Relaxed surfaces of Nb2Mo2O11 (Imm2)

Miller indices refer to the conventional cell with roughly a = 3.8 Å, b = 26.9 Å, c = 3.9 Å. A slab's termination, or an adsorbate's site, needn't be the most stable one. Unless it was free, the lattice is the bulk crystal's, which may come from another functional.

A (010) slab (2 Mo, 2 Nb and 11 O atoms), relaxed in r2SCAN+rVV10:
15
Lattice="3.743 0 0 0 3.9464 0 0 0 27.4149" pbc="T T F"
O 0 1.849 7.385
Mo 0 1.641 9.039
O 0 3.86 9.222
O 1.871 1.948 9.557
O 0 1.983 11.296
O 1.871 0.067 11.748
Nb 1.871 2.229 11.82
O 1.871 2.033 13.707
Nb 1.871 2.229 15.595
O 1.871 0.067 15.667
O 0 1.983 16.119
O 1.871 1.948 17.858
O 0 3.86 18.193
Mo 0 1.641 18.376
O 0 1.849 20.03

A (010) slab (4 Mo, 4 Nb and 22 O atoms), relaxed in r2SCAN+rVV10 with the first 16 atoms held:
30
Lattice="3.743 0 0 0 3.9464 0 0 0 40.671" pbc="T T F"
O 1.871 2.033 13.707
Nb 1.871 2.23 15.596
O 1.871 0.069 15.661
O 0 1.983 16.121
O 1.871 1.948 17.851
O 0 3.86 18.186
Mo 0 1.637 18.367
O 0 1.851 20.025
O 1.871 3.824 20.646
Mo 1.871 3.61 22.304
O 1.871 1.887 22.485
O 0 3.921 22.82
O 1.871 0.01 24.55
O 0 2.042 25.01
Nb 0 0.257 25.075
O 0 0.06 26.964
O 0 1.849 7.385
Mo 0 1.641 9.039
O 0 3.86 9.222
O 1.871 1.948 9.557
O 0 1.983 11.296
O 1.871 0.067 11.748
Nb 1.871 2.229 11.82
Nb 0 0.255 28.851
O 0 2.04 28.923
O 1.871 0.01 29.375
O 0 3.921 31.114
O 1.871 1.887 31.449
Mo 1.871 3.615 31.632
O 1.871 3.822 33.286
